Relaxed structures from a DFT study of these cases:
- bis(cyclopentadienyl)dihydridomolybdenum adsorbed on a full inhibitor layer of bis(dimethylamino)dimethylsilane (bound by SiMe2(NMe2)2 + H* → SiC4H12N* + C2H7N; 2.1 per nm²) on amorphous SiO2 with 4.1 OH per nm²
- the reaction O-H* + MoCp2H2 → O-MoH(C5H5)2* + H2 (MoCp2H2 = bis(cyclopentadienyl)dihydridomolybdenum) at a full inhibitor layer of bis(dimethylamino)dimethylsilane (bound by SiMe2(NMe2)2 + H* → SiC4H12N* + C2H7N; 2.1 per nm²) on amorphous SiO2 with 4.1 OH per nm²
- the reaction O-[C4H12NSi]* + MoCp2H2 → O-MoH(C5H5)2* + [C4H12NSi]H (MoCp2H2 = bis(cyclopentadienyl)dihydridomolybdenum) at a full inhibitor layer of bis(dimethylamino)dimethylsilane (bound by SiMe2(NMe2)2 + H* → SiC4H12N* + C2H7N; 2.1 per nm²) on amorphous SiO2 with 4.1 OH per nm²
- bis(cyclopentadienyl)dihydridomolybdenum adsorbed on a full inhibitor layer of bis(dimethylamino)dimethylsilane (bound by SiMe2(NMe2)2 + H* → SiC4H12N* + C2H7N; 2.1 per nm²), less one molecule per cell, on amorphous SiO2 with 4.1 OH per nm²
- the reaction O-H* + MoCp2H2 → O-MoH(C5H5)2* + H2 (MoCp2H2 = bis(cyclopentadienyl)dihydridomolybdenum) at a full inhibitor layer of bis(dimethylamino)dimethylsilane (bound by SiMe2(NMe2)2 + H* → SiC4H12N* + C2H7N; 2.1 per nm²), less one molecule per cell, on amorphous SiO2 with 4.1 OH per nm²
- the reaction O-[C4H12NSi]* + MoCp2H2 → O-MoH(C5H5)2* + [C4H12NSi]H (MoCp2H2 = bis(cyclopentadienyl)dihydridomolybdenum) at a full inhibitor layer of bis(dimethylamino)dimethylsilane (bound by SiMe2(NMe2)2 + H* → SiC4H12N* + C2H7N; 2.1 per nm²), less one molecule per cell, on amorphous SiO2 with 4.1 OH per nm²

They can include metastable forms and reference structures, such as a clean host or a free molecule. Learned potentials proposed many of the starting structures, and made any amorphous part.

A slab (C18H46MoN2O60Si31), relaxed in r2SCAN+rVV10 with the first 34 atoms held:
158
Lattice="12.0481 0 0 -0.1842 12.0409 0 0 0 27.5" pbc="T T F"
H 6.495 8.504 6
H 1.397 2.37 6.221
H 5.891 4.253 6.189
H 11.44 11.547 6.235
O 0.269 11.591 6.618
O 0.771 2.226 6.933
O 8.161 3.645 7.092
H 10.633 4.226 7.212
Si 6.606 3.958 7.436
Si 6.571 8.685 7.449
Si 0.771 0.764 7.654
O 7.192 10.182 7.743
H 2.94 4.14 7.884
Si 9.444 3.98 8.027
O 5.941 2.668 8.148
O 7.549 7.546 8.092
O 5.076 8.57 8.086
O 2.237 0.405 8.21
O 6.488 5.182 8.481
O 9.145 0.083 8.704
O 11.695 0.874 8.784
O 9.067 5.368 8.81
O 3.884 10.753 8.875
O 9.703 2.679 8.951
Si 7.654 6.183 8.968
Si 7.948 10.878 9
Si 3.326 0.06 9.347
Si 10.2 1.178 9.301
Si 4.285 9.267 9.312
O 8.806 9.659 9.647
O 2.968 8.441 9.835
O 6.863 11.426 10.101
O 5.329 9.28 10.562
O 2.308 11.819 10.685
Si 3.02 4.299 9.336
O 3.022 5.894 9.481
O 4.478 1.161 9.664
Si 5.374 2.512 9.67
O 4.389 3.741 9.993
O 1.806 3.612 10.164
O 7.294 6.471 10.512
Si 2.847 7.028 10.587
O 6.563 2.628 10.791
O 10.337 1.063 10.9
Si 9.182 9.471 11.22
O 1.404 6.807 11.295
O 10.656 10.023 11.475
O 11.738 3.223 11.555
O 4.123 7.044 11.602
Si 1.302 3.317 11.678
O 8.996 7.959 11.743
Si 7.086 11.486 11.706
O 9.087 3.129 11.878
Si 4.962 8.411 11.921
O 7.975 0.843 12.019
Si 10.503 2.27 11.967
Si 7.613 2.406 12.011
Si 7.642 7.087 11.957
Si 1.997 0.308 12.126
O 8.131 10.329 12.112
O 1.997 1.942 12.22
O 0.295 11.869 12.289
O 6.401 7.987 12.52
O 1.653 4.591 12.655
O 5.839 11.37 12.729
Si 1.126 6.136 12.753
Si 11.438 10.627 12.756
O 3.983 9.284 12.858
O 7.894 5.932 13.034
O 0.37 9.404 13.174
O 11.648 6.187 13.313
O 2.709 11.628 13.272
O 10.811 1.756 13.447
O 7.082 2.733 13.504
H 9.36 3.906 13.556
O 1.895 7.165 13.769
O 10.404 11.195 13.869
Si 3.354 10.3 13.95
H 7.791 10.116 14.14
Si 1.122 8.521 14.297
O 9.347 4.277 14.449
Si 5.94 11.307 14.387
Si 8.539 5.679 14.499
Si 10.378 0.65 14.579
O 8.782 0.959 14.761
Si 11.197 6.616 14.849
O 9.599 6.878 14.838
O 7.114 10.275 14.811
Si 7.434 1.852 14.861
O 2.281 9.49 14.873
O 4.528 10.756 14.943
O 6.261 0.741 15.001
H 4.589 6.607 15.085
H 1.945 3.951 15.208
H 5.654 8.012 15.176
O -0.048 7.984 15.279
O 7.423 5.571 15.644
H 0.746 2.787 15.78
C 5.146 7.248 15.772
O 11.187 0.787 15.922
O 11.574 5.498 15.911
C 1.468 3.543 16.104
H 7.467 3.728 16.07
O 7.378 2.768 16.179
H 1.799 0.833 16.273
H 9.036 10.279 16.289
H 4.432 7.763 16.42
H 4.134 4.734 16.484
H 11.62 10.478 16.451
H 2.239 3.057 16.701
Si 6.427 6.336 16.755
H 2.335 6.591 16.762
H 1.958 10.309 16.841
H 5.013 3.298 17.038
Si 0.588 4.892 17.015
H 10.698 2.887 17.105
H 7.839 8.293 17.072
C 1.601 0.383 17.231
H 8.667 0.707 17.212
C 4.654 4.292 17.334
C 9.298 10.663 17.26
C 1.564 11.05 17.513
C 1.698 6.271 17.591
H 5.447 10.552 17.617
Mo 11.323 11.611 17.641
H 9.659 4.187 17.728
C 7.524 7.475 17.722
N 5.738 5.151 17.775
H 6.169 10.574 17.792
C 8.952 11.953 17.768
H 1.109 7.137 17.903
C 10.511 3.53 17.967
H 3.921 4.158 18.14
H 8.427 6.967 18.072
N 11.701 4.291 18.332
H 10.297 8.914 18.256
C 9.988 9.946 18.295
C 1.043 1.049 18.362
H 2.357 5.981 18.412
H 0.846 2.106 18.469
H 7.017 7.913 18.584
H 6.883 3.615 18.684
H 10.212 2.887 18.802
C 1.074 10.814 18.818
C 6.444 4.595 18.915
C 9.625 0.027 19.069
H 7.244 5.262 19.238
C 0.83 0.033 19.348
H 1.049 9.86 19.321
H 10.668 5.812 19.412
C 10.091 10.836 19.402
C 11.483 5.078 19.529
H 9.56 0.901 19.698
H 5.757 4.463 19.76
H 0.339 5.616 19.813
H 0.443 0.2 20.341
H 10.555 10.607 20.348
H 11.206 4.422 20.363

A slab (C18H44MoN2O60Si31), relaxed in r2SCAN+rVV10 with the first 34 atoms held:
156
Lattice="12.0481 0 0 -0.1842 12.0409 0 0 0 27.5" pbc="T T F"
H 6.495 8.504 6
H 1.397 2.37 6.221
H 5.891 4.253 6.189
H 11.44 11.547 6.235
O 0.269 11.591 6.618
O 0.771 2.226 6.933
O 8.161 3.645 7.092
H 10.633 4.226 7.212
Si 6.606 3.958 7.436
Si 6.571 8.685 7.449
Si 0.771 0.764 7.654
O 7.192 10.182 7.743
H 2.94 4.14 7.884
Si 9.444 3.98 8.027
O 5.941 2.668 8.148
O 7.549 7.546 8.092
O 5.076 8.57 8.086
O 2.237 0.405 8.21
O 6.488 5.182 8.481
O 9.145 0.083 8.704
O 11.695 0.874 8.784
O 9.067 5.368 8.81
O 3.884 10.753 8.875
O 9.703 2.679 8.951
Si 7.654 6.183 8.968
Si 7.948 10.878 9
Si 3.326 0.06 9.347
Si 10.2 1.178 9.301
Si 4.285 9.267 9.312
O 8.806 9.659 9.647
O 2.968 8.441 9.835
O 6.863 11.426 10.101
O 5.329 9.28 10.562
O 2.308 11.819 10.685
Si 3.021 4.299 9.336
O 3.024 5.894 9.481
O 4.478 1.161 9.664
Si 5.374 2.511 9.67
O 4.389 3.741 9.993
O 1.806 3.613 10.164
O 7.294 6.471 10.512
Si 2.847 7.027 10.587
O 6.562 2.626 10.792
O 10.337 1.063 10.9
Si 9.181 9.471 11.22
O 1.403 6.806 11.293
O 10.654 10.025 11.477
O 11.739 3.223 11.555
O 4.122 7.045 11.603
Si 1.302 3.318 11.678
O 8.996 7.959 11.743
Si 7.086 11.486 11.706
O 9.086 3.13 11.877
Si 4.962 8.412 11.921
O 7.977 0.842 12.021
Si 10.502 2.27 11.966
Si 7.614 2.405 12.012
Si 7.642 7.087 11.957
Si 1.997 0.308 12.126
O 8.129 10.327 12.113
O 1.998 1.942 12.22
O 0.295 11.871 12.288
O 6.401 7.988 12.519
O 1.653 4.591 12.655
O 5.837 11.372 12.727
Si 1.126 6.136 12.751
Si 11.438 10.629 12.757
O 3.983 9.285 12.859
O 7.893 5.931 13.034
O 0.372 9.407 13.17
O 11.648 6.188 13.311
O 2.708 11.628 13.272
O 10.807 1.758 13.447
O 7.084 2.732 13.506
H 9.364 3.903 13.555
O 1.895 7.166 13.766
O 10.407 11.198 13.873
Si 3.353 10.301 13.952
H 7.786 10.108 14.142
Si 1.122 8.522 14.294
O 9.351 4.276 14.448
Si 5.937 11.307 14.384
Si 8.543 5.677 14.497
Si 10.379 0.653 14.582
O 8.782 0.956 14.768
Si 11.199 6.618 14.847
O 9.6 6.877 14.836
O 7.107 10.271 14.81
Si 7.435 1.85 14.863
O 2.279 9.491 14.873
O 4.527 10.757 14.944
O 6.262 0.739 15.002
H 4.58 6.535 15.033
H 5.618 7.961 15.103
H 1.94 3.931 15.219
O -0.049 7.986 15.275
O 7.429 5.565 15.645
C 5.117 7.202 15.711
H 0.74 2.779 15.811
O 11.191 0.799 15.922
O 11.578 5.499 15.909
C 1.466 3.538 16.122
H 7.466 3.729 16.067
O 7.377 2.77 16.179
H 1.798 0.828 16.3
H 4.389 7.718 16.339
H 8.914 10.46 16.324
H 4.123 4.72 16.51
H 11.551 10.483 16.496
H 2.237 3.057 16.724
Si 6.409 6.343 16.726
H 2.344 6.593 16.725
H 1.891 10.294 16.847
Si 0.596 4.904 17.016
H 7.8 8.325 16.976
H 5.023 3.301 17.075
H 10.72 2.887 17.155
C 1.586 0.376 17.255
H 8.699 0.903 17.301
C 9.212 10.811 17.298
C 4.657 4.296 17.36
C 1.51 11.037 17.523
C 1.713 6.287 17.564
H 9.678 4.211 17.717
C 7.471 7.539 17.661
Mo 11.283 11.647 17.665
C 9.128 0.07 17.834
N 5.736 5.174 17.775
H 1.129 7.16 17.868
C 10.523 3.56 17.993
H 8.367 7.061 18.065
H 3.934 4.167 18.177
H 10.123 8.992 18.249
N 11.712 4.328 18.348
C 9.865 10.036 18.312
C 1.039 1.046 18.386
H 2.378 6.008 18.384
H 0.869 2.107 18.5
H 6.935 8.019 18.482
H 6.909 3.665 18.696
H 10.209 2.949 18.845
C 1.008 10.801 18.826
C 6.461 4.644 18.916
C 9.63 0.123 19.134
H 7.257 5.324 19.219
H 0.964 9.844 19.322
C 0.797 0.028 19.366
H 10.666 5.893 19.354
C 10.026 10.894 19.435
C 11.477 5.161 19.511
H 9.623 0.985 19.783
H 5.785 4.517 19.77
H 0.33 5.707 19.789
H 0.416 0.2 20.359
H 11.186 4.539 20.366
H 10.488 10.621 20.37

A slab (C8H34N2O60Si31), relaxed in r2SCAN+rVV10 with the first 34 atoms held:
135
Lattice="12.0481 0 0 -0.1842 12.0409 0 0 0 27.5" pbc="T T F"
H 6.495 8.504 6
H 1.397 2.37 6.221
H 5.891 4.253 6.189
H 11.44 11.547 6.235
O 0.269 11.591 6.618
O 0.771 2.226 6.933
O 8.161 3.645 7.092
H 10.633 4.226 7.212
Si 6.606 3.958 7.436
Si 6.571 8.685 7.449
Si 0.771 0.764 7.654
O 7.192 10.182 7.743
H 2.94 4.14 7.884
Si 9.444 3.98 8.027
O 5.941 2.668 8.148
O 7.549 7.546 8.092
O 5.076 8.57 8.086
O 2.237 0.405 8.21
O 6.488 5.182 8.481
O 9.145 0.083 8.704
O 11.695 0.874 8.784
O 9.067 5.368 8.81
O 3.884 10.753 8.875
O 9.703 2.679 8.951
Si 7.654 6.183 8.968
Si 7.948 10.878 9
Si 3.326 0.06 9.347
Si 10.2 1.178 9.301
Si 4.285 9.267 9.312
O 8.806 9.659 9.647
O 2.968 8.441 9.835
O 6.863 11.426 10.101
O 5.329 9.28 10.562
O 2.308 11.819 10.685
Si 3.018 4.295 9.33
O 3.009 5.889 9.473
O 4.473 1.164 9.662
Si 5.365 2.515 9.663
O 4.388 3.748 9.991
O 1.811 3.581 10.144
O 7.318 6.455 10.524
Si 2.846 7.025 10.579
O 6.557 2.634 10.772
O 10.342 1.075 10.899
Si 9.186 9.486 11.224
O 1.401 6.802 11.283
O 11.742 3.254 11.541
O 10.658 10.032 11.521
O 4.129 7.036 11.585
Si 1.312 3.306 11.663
O 9.007 7.972 11.736
Si 7.086 11.493 11.707
O 9.069 3.159 11.839
Si 10.489 2.317 11.924
Si 4.967 8.404 11.92
O 7.964 0.86 12.022
Si 7.601 2.423 11.992
Si 7.666 7.09 11.965
Si 2.004 0.281 12.141
O 8.143 10.351 12.109
O 1.97 1.918 12.217
O 0.315 11.814 12.356
O 6.403 7.964 12.518
O 1.703 4.58 12.622
Si 1.164 6.121 12.742
O 5.839 11.366 12.725
Si 11.413 10.61 12.83
O 3.992 9.257 12.877
O 7.968 5.972 13.07
O 11.703 6.118 13.346
O 2.737 11.604 13.268
O 10.769 1.802 13.409
O 0.241 9.354 13.35
O 7.064 2.786 13.472
H 9.306 3.863 13.571
O 1.933 7.172 13.733
H 5.022 5.62 13.774
O 10.369 11.246 13.915
Si 3.365 10.277 13.973
Si 1.136 8.466 14.37
H 7.98 10.414 14.417
Si 5.936 11.343 14.386
Si 10.298 0.718 14.526
O 9.311 4.216 14.472
Si 8.572 5.662 14.542
H 4.819 4.11 14.659
C 4.742 5.196 14.742
O 8.725 1.025 14.758
Si 7.364 1.909 14.846
O 6.184 0.809 14.939
H 0.976 2.644 14.871
H 3.697 5.465 14.913
Si 11.307 6.449 14.919
O 2.282 9.479 14.893
O 7.138 10.39 14.882
O 4.552 10.737 14.946
O 9.717 6.743 14.966
H 2.363 3.701 15.15
H 6.008 8.223 15.286
O 0.082 7.788 15.401
C 1.59 3.112 15.644
O 7.43 5.601 15.665
O 11.156 0.855 15.864
O 11.712 5.224 15.857
H 7.487 3.755 16.1
Si 5.823 5.9 16.073
H 2.086 2.307 16.193
O 7.267 2.815 16.162
C 5.654 7.735 16.196
H 4.607 8.014 16.343
H 11.167 1.731 16.355
Si 0.515 4.143 16.743
H 4.156 3.692 16.915
H 6.228 8.162 17.02
H 9.708 4.268 17.102
N 11.386 3.057 17.466
N 5.538 5.128 17.571
H 2.244 5.701 17.585
C 4.804 3.894 17.766
H 5.474 3.035 17.891
C 10.092 3.605 17.875
H 9.372 2.794 18.011
C 1.446 5.103 18.033
H 0.854 1.789 18.213
C 11.935 2.192 18.516
H 6.936 6.375 18.531
H 0.771 5.787 18.554
H 11.265 1.345 18.684
H 4.174 3.971 18.66
C 6.383 5.45 18.705
H 10.162 4.165 18.818
H 1.906 4.452 18.778
H 7.116 4.653 18.901
H 0.012 2.727 19.467
H 5.785 5.582 19.615

A slab (C18H46MoN2O60Si31), relaxed in r2SCAN+rVV10 with the first 34 atoms held:
158
Lattice="12.0481 0 0 -0.1842 12.0409 0 0 0 27.5" pbc="T T F"
H 6.495 8.504 6
H 1.397 2.37 6.221
H 5.891 4.253 6.189
H 11.44 11.547 6.235
O 0.269 11.591 6.618
O 0.771 2.226 6.933
O 8.161 3.645 7.092
H 10.633 4.226 7.212
Si 6.606 3.958 7.436
Si 6.571 8.685 7.449
Si 0.771 0.764 7.654
O 7.192 10.182 7.743
H 2.94 4.14 7.884
Si 9.444 3.98 8.027
O 5.941 2.668 8.148
O 7.549 7.546 8.092
O 5.076 8.57 8.086
O 2.237 0.405 8.21
O 6.488 5.182 8.481
O 9.145 0.083 8.704
O 11.695 0.874 8.784
O 9.067 5.368 8.81
O 3.884 10.753 8.875
O 9.703 2.679 8.951
Si 7.654 6.183 8.968
Si 7.948 10.878 9
Si 3.326 0.06 9.347
Si 10.2 1.178 9.301
Si 4.285 9.267 9.312
O 8.806 9.659 9.647
O 2.968 8.441 9.835
O 6.863 11.426 10.101
O 5.329 9.28 10.562
O 2.308 11.819 10.685
Si 3.018 4.311 9.342
O 2.989 5.902 9.517
O 4.474 1.168 9.666
Si 5.374 2.518 9.673
O 4.395 3.755 9.988
O 1.813 3.614 10.174
O 7.316 6.465 10.521
Si 2.823 7.041 10.624
O 6.561 2.634 10.803
O 10.361 1.077 10.896
Si 9.21 9.472 11.203
O 1.401 6.805 11.382
O 10.71 9.999 11.37
O 11.767 3.254 11.592
O 4.116 7.064 11.623
Si 1.336 3.34 11.701
O 9.022 7.966 11.739
Si 7.119 11.492 11.704
O 9.106 3.157 11.841
Si 10.517 2.3 11.942
Si 4.973 8.423 11.929
O 8.006 0.856 12.009
Si 7.642 2.421 12.002
Si 7.672 7.091 11.962
Si 2.023 0.33 12.126
O 8.177 10.345 12.096
O 2.029 1.959 12.227
O 0.312 11.908 12.282
O 6.414 7.977 12.516
Si 11.48 10.615 12.648
O 1.723 4.592 12.687
O 5.886 11.378 12.743
Si 1.176 6.127 12.863
O 4.019 9.306 12.885
O 7.955 5.952 13.052
O 0.465 9.434 13.05
O 2.759 11.67 13.259
O 10.781 1.753 13.422
O 7.163 2.745 13.514
H 9.49 3.924 13.637
O 11.763 6.078 13.571
O 10.356 11.14 13.7
H 5.033 5.436 13.766
O 1.95 7.223 13.813
Si 3.389 10.347 13.96
Si 1.151 8.597 14.253
H 7.931 10.239 14.307
Si 5.983 11.336 14.401
Si 10.362 0.558 14.45
O 9.41 4.301 14.521
Si 8.603 5.713 14.522
H 5.017 3.936 14.681
C 4.821 5.007 14.749
O 8.822 0.927 14.805
Si 7.489 1.857 14.873
H 3.753 5.146 14.938
O 9.657 6.893 14.891
O 2.277 9.582 14.87
O 7.159 10.339 14.875
O 6.283 0.786 14.995
H 5.798 8.081 15.041
O 4.569 10.792 14.952
Si 11.274 6.676 15.061
O -0.069 8.164 15.205
H 1.105 2.504 15.296
O 11.326 0.42 15.7
O 7.466 5.599 15.659
H 2.523 3.319 15.955
Si 5.844 5.856 16.044
C 5.612 7.692 16.043
C 1.472 3.085 16.147
H 7.678 3.719 16.079
O 7.45 2.784 16.183
H 0.908 4.021 16.189
H 2.271 6.586 16.2
O 11.668 5.828 16.342
H 4.598 7.976 16.334
H 11.402 0.981 16.549
H 6.312 8.214 16.699
H 1.569 11.858 16.784
H 4.748 3.36 16.942
H 3.26 0.651 17.168
H 10.931 3.526 17.189
C 2.143 6.82 17.245
H 1.774 9.01 17.212
H 9.131 6.358 17.272
H 10.084 8.867 17.34
C 2.244 0.456 17.524
H 9.687 2.33 17.601
N 5.515 5.207 17.592
Si 1.317 2.066 17.689
C 1.839 8.087 17.766
N 11.66 1.679 17.923
C 10.656 2.745 17.899
C 5.092 3.845 17.854
C 9.655 6.809 18.099
C 10.202 8.117 18.106
H 2.319 4.813 18.187
H 5.909 3.233 18.258
C 2.124 5.866 18.288
Mo -0.022 6.705 18.264
H 2.145 11.946 18.463
H 4.272 3.835 18.584
H 6.262 6.902 18.59
H 10.315 0.269 18.703
H -0.071 5.093 18.674
C 5.937 5.883 18.802
H 11.835 11.862 18.838
C 11.319 0.654 18.905
H 1.833 2.8 18.89
H 10.545 3.203 18.889
C 1.646 7.925 19.177
H 6.77 5.358 19.292
C 9.985 6.148 19.295
C 10.874 8.264 19.367
H 5.11 5.937 19.524
C 1.826 6.55 19.513
H 9.707 5.14 19.554
H 11.333 9.171 19.722
H 11.333 1.046 19.932
H 1.461 8.724 19.875
C 10.753 7.038 20.1
H 1.824 6.114 20.498
H 11.116 6.84 21.095

A slab (C14H33MoNO60Si30), relaxed in r2SCAN+rVV10 with the first 34 atoms held:
139
Lattice="12.0481 0 0 -0.1842 12.0409 0 0 0 27.5" pbc="T T F"
H 6.495 8.504 6
H 1.397 2.37 6.221
H 5.891 4.253 6.189
H 11.44 11.547 6.235
O 0.269 11.591 6.618
O 0.771 2.226 6.933
O 8.161 3.645 7.092
H 10.633 4.226 7.212
Si 6.606 3.958 7.436
Si 6.571 8.685 7.449
Si 0.771 0.764 7.654
O 7.192 10.182 7.743
H 2.94 4.14 7.884
Si 9.444 3.98 8.027
O 5.941 2.668 8.148
O 7.549 7.546 8.092
O 5.076 8.57 8.086
O 2.237 0.405 8.21
O 6.488 5.182 8.481
O 9.145 0.083 8.704
O 11.695 0.874 8.784
O 9.067 5.368 8.81
O 3.884 10.753 8.875
O 9.703 2.679 8.951
Si 7.654 6.183 8.968
Si 7.948 10.878 9
Si 3.326 0.06 9.347
Si 10.2 1.178 9.301
Si 4.285 9.267 9.312
O 8.806 9.659 9.647
O 2.968 8.441 9.835
O 6.863 11.426 10.101
O 5.329 9.28 10.562
O 2.308 11.819 10.685
Si 3.02 4.303 9.337
O 3 5.896 9.493
O 4.472 1.166 9.664
Si 5.368 2.515 9.664
O 4.395 3.752 9.99
O 1.82 3.593 10.165
O 7.318 6.453 10.526
Si 2.837 7.032 10.602
O 6.569 2.63 10.768
O 10.356 1.076 10.897
Si 9.197 9.475 11.216
O 1.405 6.801 11.332
O 10.681 10.009 11.47
O 11.756 3.256 11.563
O 4.126 7.048 11.602
Si 1.325 3.322 11.686
O 9.01 7.965 11.735
Si 7.103 11.492 11.704
O 9.092 3.157 11.835
Si 10.508 2.309 11.931
Si 4.966 8.414 11.923
O 7.99 0.857 12.011
Si 7.625 2.42 11.978
Si 7.662 7.091 11.968
Si 2.009 0.294 12.136
O 8.162 10.348 12.105
O 1.983 1.929 12.234
O 0.314 11.837 12.332
O 6.408 7.985 12.511
O 1.711 4.581 12.664
O 5.861 11.373 12.728
Si 1.165 6.127 12.803
Si 11.447 10.59 12.769
O 4.002 9.282 12.878
O 7.931 5.982 13.09
O 0.338 9.368 13.246
O 2.744 11.63 13.268
O 10.789 1.769 13.411
O 11.732 6.115 13.448
O 7.093 2.772 13.461
H 9.37 3.944 13.55
O 1.958 7.181 13.78
O 10.368 11.186 13.845
H 5.446 5.009 13.895
Si 3.375 10.304 13.973
H 7.939 10.291 14.318
Si 1.153 8.504 14.356
Si 5.958 11.345 14.387
Si 10.314 0.642 14.481
O 9.348 4.271 14.46
Si 8.609 5.715 14.545
H 3.966 5.586 14.64
O 8.765 1.006 14.77
Si 7.405 1.9 14.828
C 4.889 5.038 14.835
O 9.697 6.859 14.908
H 5.769 8.065 14.941
O 2.293 9.518 14.896
O 7.161 10.39 14.876
O 4.563 10.766 14.946
O 6.224 0.807 14.953
H 1.316 2.494 15.002
Si 11.297 6.526 15.02
H 4.635 4.009 15.094
H 2.045 5.02 15.409
O 0.045 7.936 15.373
O 7.51 5.611 15.722
O 11.211 0.67 15.819
C 1.583 2.931 15.951
H 7.532 3.788 15.997
C 5.658 7.761 15.983
O 7.33 2.846 16.12
H 11.25 3.14 16.134
O 11.641 5.467 16.104
Si 5.901 5.935 16.107
H 11.301 1.549 16.24
C 2.012 4.255 16.164
H 4.655 8.05 16.307
H 6.384 8.35 16.544
C 1.551 2.267 17.219
H 4.99 3.445 17.303
H 1.344 1.221 17.377
H 9.12 3 17.366
Mo 0.011 3.909 17.38
C 2.24 4.475 17.537
N 5.605 5.417 17.716
H 9.552 5.6 17.72
C 9.852 3.432 18.029
H 2.62 5.381 17.98
C 5.394 4.039 18.12
C 1.972 3.224 18.196
C 10.053 4.809 18.257
H 6.324 3.56 18.453
H 6.24 7.253 18.534
C 10.793 2.709 18.821
C 6.096 6.214 18.828
H 10.847 1.635 18.911
H 4.682 4.003 18.954
H 2.14 3.02 19.239
C 11.112 4.991 19.178
H 7.052 5.83 19.216
C 11.561 3.675 19.546
H 11.472 5.931 19.562
H 5.377 6.195 19.656
H 0.252 3.456 20.296
